Relaxed point defects in CuSCaSrScO3 (P4/nmm)

Each is one defect in a periodic cell, named by the atoms that it adds and removes. Nearby atoms may have rearranged, and its site needn't be the most stable one. Unless it was free, the lattice is the bulk crystal's, which may come from another functional.

O in place of one Cu atom (Ca16Cu15O49S16Sc16Sr16, charge -2, atomic moments summing to 0.9 μB), relaxed in r2SCAN:
128
Lattice="7.9898 7.9898 0 -7.9898 7.9898 0 0 0 14.9565" pbc="T T T"
Cu -3.672 10.242 0.029
Cu -1.058 12.857 0.002
Cu -1.002 4.93 0.091
Cu 0.951 2.467 0.195
O -5.333 9.856 0.919
S 1.042 5.025 1.305
S 4.98 5.024 1.32
S -2.558 8.856 1.34
S -3.019 4.972 1.382
S 1.04 8.972 1.371
S 4.862 8.992 1.373
S 1.017 12.942 1.377
S 0.355 0.672 1.516
Ca -5.071 7.741 1.827
Ca -1.063 2.943 2.723
Ca 2.978 3.136 2.692
Ca -0.965 6.905 2.67
Ca 2.992 7.004 2.665
Ca 2.992 10.94 2.661
Ca -0.974 10.959 2.654
Ca -1.103 14.752 2.694
O -5.01 8.814 3.852
O -0.985 4.847 3.986
O 2.986 8.869 4.048
O 1.121 10.988 4.02
O 4.852 10.99 4.04
O -1.034 12.795 4.03
O 1.124 2.996 4.064
O 2.988 5.174 4.119
O 0.852 7.002 4.108
O -3.169 10.987 4.09
O -2.72 6.992 4.21
O 5.121 6.996 4.152
O -1.006 9.192 4.197
Sc -7.005 8.96 4.347
Sc -3.023 8.974 4.337
O 0.682 14.961 4.273
O -1.024 1.246 4.384
Sc -3.003 5.017 4.391
Sc 0.986 4.99 4.383
Sc 4.979 4.977 4.432
Sc 0.99 9.006 4.391
Sc 4.979 9.002 4.443
Sc 0.999 12.99 4.412
O -4.998 5.054 4.491
Sr -4.991 7.074 6.041
Sr -0.958 3.072 6.148
Sr -0.996 6.973 6.123
Sr 2.979 7.042 6.121
Sr -5.007 10.939 6.135
Sr -1.007 11.011 6.117
Sr 2.991 10.985 6.118
Sr -1.01 14.956 6.14
O -2.719 4.958 6.411
O 0.923 4.982 6.403
O -6.749 9.027 6.377
O -3.173 9.008 6.368
O 1.095 9.012 6.405
O 4.798 8.99 6.444
O 0.755 12.89 6.432
O -2.936 12.971 6.437
O -4.969 6.901 8.547
O 2.956 6.94 8.521
O -0.984 10.821 8.533
O 3.09 11.174 8.532
O -0.948 2.876 8.576
O 2.979 3.037 8.555
O -1.008 7.102 8.57
O 7.086 7.171 8.56
Sr -2.975 5.024 8.773
Sr 1.073 4.993 8.813
Sr 4.956 4.973 8.83
Sr -6.961 9.013 8.768
Sr -2.961 9.015 8.769
Sr 0.971 8.981 8.788
Sr 5.062 9.006 8.801
Sr 1.048 12.995 8.784
Sc 3.016 7.014 10.525
Sc -0.953 10.977 10.537
Sc 3.05 11.025 10.528
Sc -0.952 2.985 10.585
Sc -4.961 6.986 10.562
Sc -0.977 7.007 10.588
Sc -4.962 10.995 10.59
Sc -0.949 15.012 10.57
O -0.979 4.995 10.85
O 3.04 5.022 10.785
O 5.024 7.028 10.808
O 3.021 9.021 10.783
O -2.949 10.972 10.772
O 1.054 11.017 10.809
O -0.978 12.992 10.764
O -2.95 2.991 10.925
O 1.032 3.022 10.919
O -6.947 6.979 10.943
O -2.974 7.013 10.942
O 1.024 6.996 10.879
O -4.973 8.984 10.881
O -0.943 1.009 11.002
O -4.936 5.008 10.967
O -0.945 8.996 10.957
Ca -2.957 9.014 12.249
Ca 1.06 9.027 12.23
Ca 5 8.991 12.244
Ca -2.952 12.993 12.226
Ca -2.969 4.997 12.273
Ca 1.046 5.011 12.273
Ca -6.919 8.992 12.307
Ca 1.045 12.968 12.261
S 3.157 3.229 13.361
S 6.902 6.923 13.54
S 3.003 7.072 13.518
S -0.88 11.006 13.543
S -0.943 6.932 13.573
S 3.061 10.963 13.587
S -0.867 2.979 13.693
S -5.036 6.983 13.765
Cu -2.912 6.867 14.85
Cu -0.802 8.996 14.77
Cu 3.004 5.055 14.872
Cu 1.057 6.995 14.944
Cu 4.912 6.978 14.942
Cu 6.701 8.903 14.856
Cu 0.797 14.84 14.864
Cu -2.931 2.995 14.95
Cu 2.935 8.993 14.954
Cu 1.056 10.983 14.952
Cu 2.995 12.912 14.952

O in place of one Sc atom (Ca16Cu16O49S16Sc15Sr16, charge -3), loosely relaxed in r2SCAN:
128
Lattice="7.9898 7.9898 0 -7.9898 7.9898 0 0 0 14.9565" pbc="T T T"
Cu -4.932 4.993 0.004
Cu 3.065 4.99 0.007
Cu -0.995 5.056 -0.001
Cu -3.063 6.991 0.005
Cu 5.059 6.987 0.004
Cu -4.93 8.986 0.003
Cu 6.925 8.988 0.011
Cu -3.066 10.981 0.006
Cu -0.93 12.986 0.003
S -6.958 8.971 1.167
S 4.916 9.011 1.235
S -2.98 4.998 1.324
S 1.036 5.021 1.277
S -2.983 8.983 1.329
S 0.955 8.996 1.31
S -2.948 12.979 1.306
S 1.067 12.974 1.313
Ca -0.883 3.109 2.707
Ca -1.017 7.026 2.69
Ca 3.062 6.994 2.68
Ca -1.006 10.943 2.693
Ca 3.065 10.992 2.71
Ca -0.824 14.866 2.725
Ca 2.789 2.817 2.834
Ca -5.154 7.123 2.848
O 6.944 8.975 3.451
O 1.003 10.935 3.945
O 3.014 5.002 4.043
O -0.98 5.137 3.994
O -3.035 6.981 4.021
O 1.075 7.031 3.952
O 5.042 6.966 4.033
O 3.038 9.015 3.999
O -2.979 10.957 4.025
O -0.984 12.884 4.024
O -2.89 2.999 4.059
O 0.93 3.11 4.105
O -0.977 8.949 4.1
O -4.962 8.994 4.141
O 3.026 12.849 4.182
O 0.984 14.847 4.164
Sc 1.015 5.045 4.384
Sc -3.016 8.967 4.411
Sc 1.038 8.982 4.366
Sc 5.056 8.98 4.375
Sc -2.991 12.943 4.358
Sc 1.022 12.906 4.45
Sc -2.961 5.002 4.459
O 7.062 8.88 4.902
Sr 2.832 2.866 6.093
Sr -1.027 6.96 6.141
Sr 3.042 7.006 6.138
Sr -5.397 7.416 6.058
Sr 3.066 10.906 6.135
Sr -1.033 10.952 6.134
Sr -0.951 14.82 6.138
Sr -0.679 2.918 6.157
O -2.716 4.957 6.431
O 0.991 5.099 6.42
O 4.679 8.938 6.433
O -2.981 9.008 6.43
O 1.084 8.997 6.394
O -2.876 13.004 6.382
O 0.822 12.842 6.457
O 1.224 1.248 6.794
O -5.048 6.871 8.545
O -1.07 2.926 8.617
O 3.111 3.19 8.594
O 2.996 6.893 8.578
O 6.988 7.043 8.587
O -0.944 7.093 8.559
O -1.038 10.865 8.567
O 3.045 11.062 8.562
Sr -3.008 4.976 8.75
Sr 1.075 5.007 8.809
Sr 4.969 4.974 8.77
Sr -2.997 8.995 8.792
Sr 0.978 8.974 8.791
Sr 5.048 8.993 8.77
Sr 1.068 12.964 8.808
Sr 0.939 1.002 8.998
Sc -4.993 6.973 10.542
Sc -1.007 2.999 10.613
Sc 3.018 3.022 10.584
Sc -0.99 7.002 10.562
Sc 3.017 6.981 10.587
Sc -0.997 10.965 10.572
Sc 3.016 10.988 10.574
Sc -0.999 14.973 10.601
O -2.993 6.993 10.845
O -4.986 8.989 10.824
O 1.009 2.998 10.895
O -0.989 5.006 10.873
O -6.985 6.987 10.938
O 1.01 6.997 10.889
O 5.002 6.979 10.937
O 3.013 8.986 10.852
O -2.981 10.98 10.94
O 1.009 10.97 10.857
O -0.98 12.967 10.859
O 2.994 12.977 10.924
O -0.996 0.995 10.973
O -2.997 3.002 10.96
O 3 5.002 10.979
O -0.993 8.983 10.964
Ca -2.995 5.013 12.257
Ca 1.002 5.005 12.278
Ca -6.974 8.983 12.322
Ca -3.003 8.975 12.26
Ca 1.011 8.989 12.262
Ca 4.989 8.988 12.288
Ca -2.975 12.971 12.285
Ca 1.012 12.966 12.264
S -4.953 6.981 13.531
S -0.993 3.023 13.58
S -1.015 6.993 13.575
S 2.994 6.991 13.58
S -4.977 10.977 13.555
S -0.995 11 13.594
S 2.972 10.993 13.557
S -0.981 14.955 13.574
Cu -2.983 3.053 14.945
Cu 1.006 3.055 14.944
Cu 0.998 7.049 14.95
Cu -1.037 8.991 14.95
Cu 2.923 8.989 14.949
Cu 1.014 10.956 14.947
Cu 1.05 14.915 14.907

O in place of one Sc atom (Ca16Cu16O49S16Sc15Sr16, charge -5), relaxed in r2SCAN:
128
Lattice="7.9898 7.9898 0 -7.9898 7.9898 0 0 0 14.9565" pbc="T T T"
Cu -0.957 1.024 0.006
Cu -2.924 2.997 0.001
Cu -0.99 4.925 0.012
Cu 2.987 4.926 0.012
Cu -4.992 5.061 0.008
Cu -5.02 9.025 0.005
Cu -3.068 10.988 0
Cu -1 13.05 0.007
S 0.999 8.95 1.175
S 1 12.99 1.244
S 0.999 4.927 1.295
S -2.994 4.99 1.268
S -6.985 8.992 1.317
S -3.013 8.986 1.28
S 5.022 8.986 1.28
S -2.998 12.977 1.265
Ca -1.026 6.979 2.633
Ca 3.029 6.98 2.629
Ca -1.051 10.959 2.628
Ca 3.053 10.958 2.629
Ca -5.142 7.123 2.795
Ca -0.841 15.109 2.798
Ca -0.779 2.867 2.949
Ca 2.796 2.882 2.948
O 1.003 7.051 3.737
O 0.997 10.919 3.785
O 5.01 6.981 3.944
O -2.959 2.981 3.984
O -0.986 5.082 4.034
O 2.996 5.084 4.027
O -3.012 6.978 3.958
O -0.999 8.979 3.975
O 3.001 8.987 3.977
O -3.011 10.975 3.994
O -1.003 12.894 3.962
O 3.009 12.879 3.981
O -4.964 8.95 4.14
O 1.007 14.83 4.052
O 6.971 8.946 4.161
Sc -2.984 4.978 4.349
Sc 1 8.98 4.304
Sc 1.001 12.892 4.291
O 1 3.135 4.358
Sc -3.017 8.975 4.367
Sc 5.021 8.972 4.362
Sc -2.995 12.976 4.356
Sc 1.006 5.131 4.469
Sr -5.19 7.005 6.016
Sr -0.763 15.037 6.016
Sr -1.102 7.021 6.103
Sr 3.113 7.011 6.102
Sr -1.039 10.984 6.116
Sr 3.038 10.986 6.12
Sr -0.75 2.593 6.222
Sr -5.338 10.506 6.216
O -3.115 5.071 6.341
O 1.003 5.773 6.342
O 1.008 9.153 6.332
O 0.994 12.79 6.334
O -2.823 13.095 6.341
O -2.86 8.927 6.378
O 4.844 8.946 6.375
O -6.949 8.458 6.634
O 0.959 3.064 7.714
O -1.709 2.909 8.545
O -1.049 7.011 8.541
O 3.054 7.006 8.543
O -4.33 10.914 8.535
Sr 1.014 5.136 8.618
O -4.943 6.849 8.559
O -0.91 10.984 8.572
O 2.888 10.984 8.575
O -1.044 14.872 8.561
Sr -3.071 4.976 8.695
Sr 0.992 9.037 8.737
Sr -2.931 12.964 8.688
Sr 1.01 12.971 8.73
Sr -7.006 8.947 8.847
Sr -2.931 8.932 8.758
Sr 4.934 8.904 8.76
Sc -1.071 2.975 10.41
Sc -4.931 10.968 10.413
Sc -4.985 6.958 10.545
Sc -1.003 6.958 10.544
Sc -1.007 14.95 10.55
Sc 3.001 6.955 10.55
Sc -1.003 10.969 10.599
Sc 3.002 10.97 10.599
O 0.996 2.963 10.796
O -1.019 4.957 10.821
O 3.011 4.957 10.835
O -4.98 8.972 10.815
O 6.976 8.973 10.829
O -2.992 6.978 10.926
O 0.999 6.96 10.89
O 4.99 6.975 10.929
O -0.984 8.962 10.873
O 2.983 8.961 10.867
O -0.996 12.961 10.925
O 2.996 12.961 10.938
O 0.999 14.957 10.893
O -2.979 10.958 11.049
O 0.999 10.963 10.951
O 4.976 10.96 11.067
Ca 0.993 4.89 12.145
Ca 0.999 1.041 12.185
Ca 1 8.945 12.249
Ca -2.976 4.969 12.261
Ca -3.021 8.97 12.253
Ca 5.018 8.97 12.259
Ca -3.016 12.957 12.258
Ca 1 12.98 12.264
S -0.962 2.971 13.542
S 2.962 2.973 13.536
S -1.016 6.943 13.558
S 3.015 6.945 13.56
S -5.007 7.025 13.552
S 7.008 7.02 13.55
S -1.014 10.984 13.592
S 3.009 10.981 13.599
Cu 1.001 2.968 14.925
Cu 0.998 6.91 14.863
Cu -6.989 7.016 14.913
Cu -3.045 6.993 14.948
Cu 5.047 6.993 14.95
Cu -1.042 8.958 14.887
Cu 3.045 8.958 14.894
Cu 0.996 10.968 14.885

S in place of one Sr atom (Ca16Cu16O48S17Sc16Sr15, charge -2), loosely relaxed in r2SCAN:
128
Lattice="7.9898 7.9898 0 -7.9898 7.9898 0 0 0 14.9565" pbc="T T T"
Cu -0.966 0.987 0.006
Cu -1.054 4.987 0.006
Cu 2.996 5.052 0.009
Cu 0.997 7.012 0.005
Cu 5.003 7.038 0.003
Cu -5.046 8.98 0.01
Cu -0.981 8.987 0.021
Cu 3.04 9.001 0.012
Cu 4.991 10.94 0.004
Cu -2.938 10.984 0.001
Cu 1.014 11.031 0.002
Cu -0.957 12.996 0.013
Cu 2.948 12.985 0.014
S 0.972 5.004 1.342
S -2.985 8.962 1.345
S -3.021 4.971 1.375
S 5.006 5.005 1.361
S -7.025 8.952 1.425
S 1.021 9.011 1.361
S 5.014 8.979 1.404
S 0.989 13.001 1.406
Ca 3.005 3.005 2.639
Ca -1.038 3.009 2.706
Ca -4.979 6.951 2.709
Ca -1.019 6.972 2.694
Ca 2.984 7 2.686
Ca 6.996 6.995 2.724
Ca -0.989 10.975 2.686
Ca 2.982 10.974 2.704
O 0.993 3.013 3.931
O -4.977 8.983 3.931
O 2.989 4.999 4.022
O 0.984 6.982 4.047
O -1.007 8.976 4.046
O -2.992 10.979 4.022
O -1.012 4.99 4.074
O -3 6.978 4.084
O 4.993 6.993 4.059
O 2.98 8.97 4.054
O 0.98 10.97 4.057
O 4.97 10.972 4.05
O -0.997 12.983 4.06
O 2.983 12.96 4.053
O -0.991 1.007 4.182
O -6.982 6.999 4.186
Sc 1.031 1.033 4.285
Sc 4.98 4.98 4.328
Sc -3.013 4.976 4.42
Sc 0.991 4.982 4.367
Sc -3.007 8.983 4.369
Sc 0.985 8.975 4.384
Sc 4.976 8.991 4.42
Sc 1.001 12.966 4.423
Sr 6.798 6.797 6.135
Sr -1.019 6.966 6.171
Sr 2.958 7.01 6.168
Sr -0.984 10.952 6.168
Sr 2.993 10.979 6.188
Sr -4.877 11.1 6.202
O 1.404 1.406 6.308
Sr -0.932 2.944 6.256
Sr -5.052 7.066 6.256
O -3.028 4.949 6.401
O 1.026 5.011 6.388
O 4.958 4.967 6.356
O -2.978 9.022 6.389
O 0.959 8.953 6.406
O 4.832 8.966 6.421
O 0.982 12.818 6.424
S 0.531 0.53 7.515
O 3.215 3.223 8.566
O -1.115 3.379 8.556
O 6.719 6.72 8.559
O -4.602 6.876 8.553
O -0.969 7.021 8.587
O 2.98 7.019 8.583
O 2.944 10.929 8.572
O -0.966 10.969 8.584
Sr -2.987 5 8.826
Sr 0.98 4.973 8.818
Sr 5.004 8.922 8.817
Sr -3.016 8.97 8.819
Sr 1 8.982 8.847
Sr -3.01 12.965 8.848
Sr 0.927 12.994 8.818
Sc -0.966 2.995 10.497
Sc 2.976 2.976 10.521
Sc -4.994 7.024 10.494
Sc 7.003 7.002 10.513
Sc -1.008 6.98 10.616
Sc 2.999 6.981 10.609
Sc -1.008 10.989 10.61
Sc 3.002 10.99 10.577
O -2.986 3.001 10.899
O -4.989 5.003 10.892
O 0.999 6.999 10.939
O -0.991 8.988 10.934
O 2.994 8.989 10.935
O 6.918 8.991 10.906
O 1 10.983 10.935
O 1.003 14.906 10.907
O 1.002 3.065 10.968
O -0.997 4.993 10.994
O 3.001 4.989 10.956
O -2.996 6.992 10.995
O 4.995 6.989 10.952
O -4.923 8.991 10.965
O -3 10.991 10.956
O -0.999 12.984 10.951
Ca -6.998 8.98 12.08
Ca -3.002 4.988 12.254
Ca 0.997 4.978 12.291
Ca 4.995 4.995 12.271
Ca -3.012 8.986 12.291
Ca 1.005 8.995 12.283
Ca 5.016 9.002 12.255
Ca 1.013 13.005 12.255
S -0.992 7 13.647
S 3 7.017 13.641
S 6.989 6.99 13.637
S -0.973 10.99 13.642
S 3.007 10.996 13.641
S -1.001 2.979 13.662
S -5.013 6.989 13.661
S -4.983 10.993 13.704
Cu 0.995 2.937 14.952
Cu -3.002 6.932 14.954
Cu -7.007 7.018 14.951

S in place of one Sr atom (Ca16Cu16O48S17Sc16Sr15, charge -4), relaxed in r2SCAN:
128
Lattice="7.9898 7.9898 0 -7.9898 7.9898 0 0 0 14.9565" pbc="T T T"
Cu -1.069 5.003 -0.001
Cu 3.066 5.002 -0.001
Cu -3.005 7.011 0.005
Cu 5.002 7 0.006
Cu 0.999 7.056 0.004
Cu -5.004 8.976 0.027
Cu -1.006 9.042 0
Cu 3.004 9.042 0.001
Cu 7.001 8.976 0.025
Cu -0.966 12.986 0.034
Cu 2.96 12.987 0.029
S 1 5.041 1.282
S -6.993 8.938 1.344
S 0.997 9.048 1.329
S -3.014 5.016 1.372
S 5.007 5.012 1.375
S -2.947 8.995 1.364
S 4.949 8.993 1.36
S 0.999 13.001 1.398
Ca -1.045 3.044 2.639
Ca 3.042 3.043 2.639
Ca -1.041 7.011 2.699
Ca 3.036 7.009 2.697
Ca -0.981 10.987 2.691
Ca 2.979 10.988 2.689
Ca -5.01 6.964 2.763
Ca -0.98 14.955 2.762
O 0.998 3.077 3.789
O -1.01 1.029 3.937
O 0.998 7.003 3.928
O -4.982 9.018 3.928
O -1.014 5.037 4.047
O 1 10.948 3.986
O -2.974 11.001 3.96
O 4.972 11.001 3.96
O -0.984 12.951 4.039
O 2.983 12.95 4.048
O 3.011 5.035 4.059
O -3.017 7.004 4.13
O 5.015 7.004 4.126
O -1.008 8.975 4.122
O 3.006 8.975 4.099
Sc 0.999 1.09 4.233
O -6.99 6.995 4.207
Sc 0.998 5.013 4.307
Sc -3.016 4.989 4.42
Sc -3.023 9.025 4.379
Sc 1.001 8.969 4.395
Sc 5.019 9.025 4.374
Sc 0.999 12.947 4.449
Sc -2.974 12.98 4.417
O 1.008 1.4 6.133
Sr -0.939 3.008 6.238
Sr 2.938 3.018 6.236
Sr -0.981 6.945 6.19
Sr 2.983 6.956 6.192
Sr -1.07 10.983 6.156
Sr 3.062 10.976 6.154
O 0.99 5.086 6.339
O -2.938 4.808 6.386
Sr -5.095 7.288 6.354
Sr 7.079 7.267 6.351
O 1.024 8.81 6.396
O -3.091 9.171 6.381
O 5.064 9.16 6.378
O 0.992 12.557 6.386
O -3.025 12.798 6.385
O -4.098 7.001 8.432
O 6.091 7.006 8.434
S -6.994 7.43 8.446
O -1.028 3.355 8.566
O 3.016 3.375 8.565
O -0.879 7.023 8.617
O 2.877 7.01 8.62
O -0.91 10.805 8.569
O 2.917 10.822 8.571
Sr -2.933 5 8.824
Sr 0.996 5.004 8.812
Sr 4.924 5.01 8.826
Sr 0.999 8.868 8.837
Sr -2.88 8.985 8.828
Sr 4.88 8.993 8.829
Sr 0.995 12.577 8.755
Sc -5.149 7.088 10.232
Sc -0.846 15.076 10.233
Sc -0.95 2.991 10.508
Sc 2.944 2.993 10.505
Sc -1.012 10.974 10.597
Sc 3.009 10.977 10.602
Sc -1.032 6.976 10.653
Sc 3.028 6.974 10.656
O -0.924 13.02 10.672
O 2.921 13.023 10.677
O -2.99 3.033 10.891
O -4.934 9.003 10.894
O 6.928 9.001 10.899
O 0.999 10.937 10.941
O -3.004 11.022 10.882
O 0.998 3.095 11.032
O -1.017 4.997 11.02
O 3.012 4.996 11.03
O -3.044 6.99 10.981
O 0.998 7.006 10.982
O 5.041 6.986 10.984
O -1.025 8.984 10.976
O 3.021 8.984 10.967
O -6.992 7.005 11.276
Ca 0.999 1.016 12.167
Ca -3.084 5.055 12.209
Ca -3.085 8.944 12.249
Ca -2.91 13.041 12.21
Ca 0.998 13.042 12.218
Ca 0.997 5.002 12.321
Ca 5.079 8.942 12.252
Ca 0.998 8.987 12.286
S -0.984 11.044 13.594
S 2.982 11.042 13.595
S -1.03 2.98 13.683
S -4.961 6.975 13.691
S -0.999 7.023 13.654
S 2.996 7.025 13.655
S 6.957 6.972 13.691
S -4.96 10.968 13.685
Cu 0.999 2.973 14.947
Cu -2.935 10.99 14.944
Cu 4.936 10.995 14.943
Cu 0.997 14.967 14.938
Cu 0.999 11.052 14.952

S in place of one Ca atom (Ca15Cu16O48S17Sc16Sr16, charge -2), loosely relaxed in r2SCAN:
128
Lattice="7.9898 7.9898 0 -7.9898 7.9898 0 0 0 14.9565" pbc="T T T"
Cu 2.976 4.985 0.033
Cu -3.003 7.039 0.033
Cu 1.037 7.045 0.02
Cu -0.99 8.993 0.044
Cu 2.859 8.986 0.026
Cu -3.008 10.925 0.041
Cu 1.04 10.928 0.017
Cu 2.981 12.981 0.043
Cu -2.937 3.071 0.067
Cu 5.041 6.912 0.069
Cu -0.904 5.353 0.187
Cu 6.846 9.023 0.183
Cu -0.919 12.603 0.194
S 0.984 0.994 1.34
S 4.915 8.986 1.305
S -2.972 5.036 1.398
S 1.052 5.115 1.439
S -3.004 8.982 1.392
S 0.973 8.989 1.45
S -2.98 12.936 1.397
S 1.044 12.854 1.44
Ca -0.942 3.019 2.678
Ca 2.962 2.988 2.668
Ca -5.026 6.998 2.667
Ca 2.981 6.99 2.713
Ca 2.983 10.983 2.716
Ca -0.944 14.961 2.675
Ca -0.949 7.011 2.759
Ca -0.948 10.962 2.764
O -0.983 0.999 3.967
O -2.977 2.998 4.044
O -4.982 5 4.012
O 3.009 4.987 4.016
O -2.984 7 4.044
O 5.012 6.988 4.045
O -2.985 10.977 4.035
O 1.002 2.992 4.059
O -0.98 5.007 4.143
O -6.989 6.995 4.054
O -5.003 8.989 4.071
O -0.978 8.988 4.111
O 3.019 8.986 4.089
O -0.979 12.97 4.139
O 1.023 6.996 4.181
O 1.023 10.979 4.193
Sc 0.993 0.998 4.416
Sc -2.994 5.001 4.362
Sc 1.027 4.985 4.398
Sc -3.005 8.989 4.381
Sc 5.028 8.988 4.38
Sc -2.993 12.975 4.363
Sc 1.026 12.992 4.398
Sc 1.03 8.987 4.463
Sr -1 2.984 6.185
Sr 3.033 3.039 6.163
Sr -4.959 6.949 6.164
Sr 2.996 6.932 6.168
Sr -1.013 7.027 6.155
Sr 6.99 7 6.185
Sr -1.025 10.959 6.155
Sr 3.003 11.052 6.167
O 0.929 0.997 6.428
O 4.881 4.929 6.374
O -3.113 5.048 6.374
O 1.159 4.973 6.406
O -2.932 8.998 6.394
O 5.114 8.99 6.389
O 1.164 13.021 6.406
O 0.98 8.973 6.463
O -1.097 3.532 8.463
O -1.098 14.454 8.465
O -4.816 7.035 8.56
O -0.993 7.015 8.569
O 3.009 7.048 8.574
O 2.997 10.917 8.573
O -4.824 10.953 8.561
O -0.978 10.96 8.569
Sr 0.941 5.029 8.823
Sr -2.991 5.08 8.812
Sr -2.989 8.99 8.842
Sr 4.815 8.986 8.797
Sr -2.987 12.905 8.812
Sr 0.935 12.947 8.818
Sr -6.71 8.991 8.88
Sr 0.981 8.989 8.863
O -0.954 1.002 9.722
Sc -0.977 2.92 10.394
Sc 7.014 7.074 10.399
O 1.007 3.183 10.587
Sc -4.981 7.002 10.612
Sc -0.997 6.971 10.598
Sc 3.023 6.986 10.593
Sc -4.983 10.978 10.613
Sc -0.996 11.011 10.596
Sc 3.023 10.992 10.59
O 1.01 14.792 10.582
O -4.832 8.99 10.742
O -4.868 4.974 10.91
O -1.056 4.975 10.92
O 3.119 5.014 10.917
O 1.012 6.918 10.909
O -0.936 8.991 10.896
O 2.872 8.989 10.943
O 1.013 11.06 10.916
O -1.052 13.008 10.924
O -2.962 6.997 10.977
O 5.036 7.167 10.963
O 5.036 10.808 10.958
O -2.963 10.983 10.97
Ca 0.977 4.952 12.214
Ca 0.98 13.028 12.215
Ca -2.947 4.968 12.259
Ca -3.004 8.989 12.251
Ca 0.974 8.988 12.282
Ca -2.946 13.009 12.258
Ca 4.79 8.99 12.403
S -0.438 0.961 12.866
S 3.03 3.064 13.619
S -4.962 6.913 13.623
S -0.983 7.104 13.635
S -0.99 10.875 13.63
S 3.002 6.997 13.656
S 3.003 10.977 13.657
S -1.005 3.531 13.804
S -1.008 14.44 13.819
Cu 0.936 2.31 14.107
Cu -7.051 7.667 14.147
Cu -4.944 8.989 14.923

S in place of one Ca atom (Ca15Cu16O48S17Sc16Sr16, charge -4), relaxed in r2SCAN:
128
Lattice="7.9898 7.9898 0 -7.9898 7.9898 0 0 0 14.9565" pbc="T T T"
Cu -0.941 4.889 0.033
Cu 0.998 10.928 0.005
Cu -1.034 1.228 0.1
Cu 2.947 4.922 0.056
Cu -2.663 6.901 0.125
Cu 0.998 6.922 0.098
Cu 4.696 6.933 0.125
Cu -0.994 8.932 0.064
Cu 2.987 8.96 0.052
Cu -3.015 10.901 0.096
Cu 4.943 10.981 0.089
Cu 2.92 12.841 0.108
Cu -0.984 12.761 0.187
S 0.98 1 1.406
S 0.996 4.988 1.399
S 1.007 8.986 1.424
S 4.951 8.975 1.423
S -2.886 4.913 1.465
S 4.886 4.909 1.469
S -2.914 8.974 1.451
S 1.008 12.815 1.48
Ca -5.023 6.993 2.618
Ca -0.941 14.979 2.617
Ca -0.957 3.006 2.698
Ca 2.958 3 2.684
Ca -0.969 6.974 2.75
Ca 2.984 6.974 2.745
Ca -0.971 10.934 2.747
Ca 2.985 10.95 2.731
O -2.96 2.988 4.022
O -5.003 9.023 4.02
O -2.95 10.971 4.045
O -0.991 13.007 4.042
O 0.967 3.007 4.118
O 2.997 4.959 4.139
O -6.952 6.988 4.053
O -3.059 6.979 4.121
O 1.04 6.984 4.061
O 2.997 9.007 4.117
O 7.004 8.952 4.052
O 2.988 12.916 4.068
O -0.993 5.039 4.168
O 4.963 6.986 4.155
O -0.99 8.912 4.176
O 0.947 10.954 4.28
Sc -3.01 4.981 4.379
Sc 1.006 5 4.43
Sc -6.987 8.988 4.396
Sc -3.016 8.982 4.382
Sc 5.016 8.992 4.387
Sc -2.981 12.968 4.37
Sc 0.999 12.983 4.392
Sc 1.009 8.957 4.485
Sr -1.066 3.047 6.168
Sr -5.076 6.997 6.231
Sr -0.949 6.963 6.205
Sr 2.977 6.963 6.209
Sr -4.922 11.025 6.17
Sr -1.09 10.988 6.168
Sr 3.078 10.995 6.172
Sr -0.932 14.971 6.215
O -3.003 4.831 6.389
O 1.016 5.146 6.433
O -6.965 9.012 6.412
O -3.029 9.152 6.386
O 5 9.177 6.387
O -2.981 12.83 6.386
O 0.983 13.085 6.404
O 1.035 8.786 6.479
O -4.34 6.941 8.425
O 6.333 6.952 8.414
O -0.911 3.31 8.546
O 2.914 3.311 8.551
O -0.991 7.033 8.636
O 2.996 7.024 8.643
O -0.888 10.923 8.582
O 2.89 10.937 8.589
Sr 1 1.41 8.849
Sr -2.9 5.056 8.842
Sr 4.904 5.057 8.842
Sr -2.873 8.933 8.8
Sr 4.865 8.934 8.798
Sr 1 12.749 8.804
Sr 1.002 5.089 8.89
Sr 1.006 8.972 8.9
O -6.989 7.069 9.287
Sc -5.15 7.092 10.305
Sc -0.843 15.084 10.297
O -4.693 9.085 10.426
O 6.692 9.088 10.417
Sc -1.009 3.074 10.593
Sc 3.011 3.071 10.596
Sc -0.996 11.037 10.62
Sc 2.993 11.045 10.628
Sc -1.046 7.036 10.685
Sc 3.051 7.036 10.691
O 1.001 3.174 10.773
O -3.027 3.287 10.866
O 1.002 7.171 10.892
O -2.963 11.276 10.859
O -0.723 13.082 10.857
O 2.718 13.087 10.885
O -0.953 5.079 11.031
O 2.955 5.077 11.04
O -3.08 6.937 10.998
O 5.084 6.938 11.001
O -1.177 9.041 10.969
O 3.176 9.045 10.967
O 0.998 10.822 10.96
S -6.997 7.872 12.068
Ca -3.16 8.925 12.247
Ca 5.163 8.933 12.236
Ca 1 5.012 12.328
Ca -3.08 5.103 12.334
Ca 5.079 5.09 12.332
Ca 0.996 9.004 12.352
Ca 0.981 13.056 12.438
Cu 1.001 1.881 13.136
S -1.038 3.007 13.57
S -0.889 7.007 13.628
S 2.903 7.019 13.637
S -4.948 11.008 13.591
S 3.013 10.961 13.642
S -1.017 10.937 13.653
S 6.708 6.781 14.048
S -4.687 6.877 14.062
Cu -7.121 7.719 14.374
Cu -5.095 9.116 14.93
